Relaxed crystal structures

InSb2Se3 (P-3m1), relaxed in r2SCAN+rVV10:
{"group": "P-3m1", "cell": {"a": 4.046, "c": 23.286}, "sites": [["In", "2c", 0, 0, 0.1202], ["Sb", "2d", "1/3", "2/3", 0.2771], ["Sb", "2d", "1/3", "2/3", 0.5349], ["Se", "2c", 0, 0, 0.3428], ["Se", "2d", "1/3", "2/3", 0.0649], ["Se", "2d", "1/3", "2/3", 0.8024]]}

InSb2Se3 (C2/m), relaxed in r2SCAN+rVV10:
{"group": "C2/m", "cell": {"a": 23.519, "b": 4.109, "c": 7.514, "beta": 101.86}, "sites": [["In", "4i", 0.1259, 0, 0.0482], ["Sb", "4i", 0.2258, 0, 0.6017], ["Sb", "4i", 0.4385, 0, 0.3969], ["Se", "4i", 0.0271, 0, 0.8064], ["Se", "4i", 0.1182, 0, 0.3905], ["Se", "4i", 0.3139, 0, 0.0055]]}

InSb2Se3 (P-1), relaxed in r2SCAN+rVV10:
{"group": "P-1", "cell": {"a": 11.325, "b": 4.17, "c": 7.538, "alpha": 94.44, "beta": 98.79, "gamma": 93.6}, "sites": [["In", "2i", 0.2405, 0.2232, 0.0585], ["Sb", "2i", 0.4511, 0.2538, 0.6059], ["Sb", "2i", 0.8824, 0.4154, 0.3854], ["Se", "2i", 0.0418, 0.1732, 0.8283], ["Se", "2i", 0.23, 0.1525, 0.4016], ["Se", "2i", 0.6306, 0.2641, -0.0175]]}
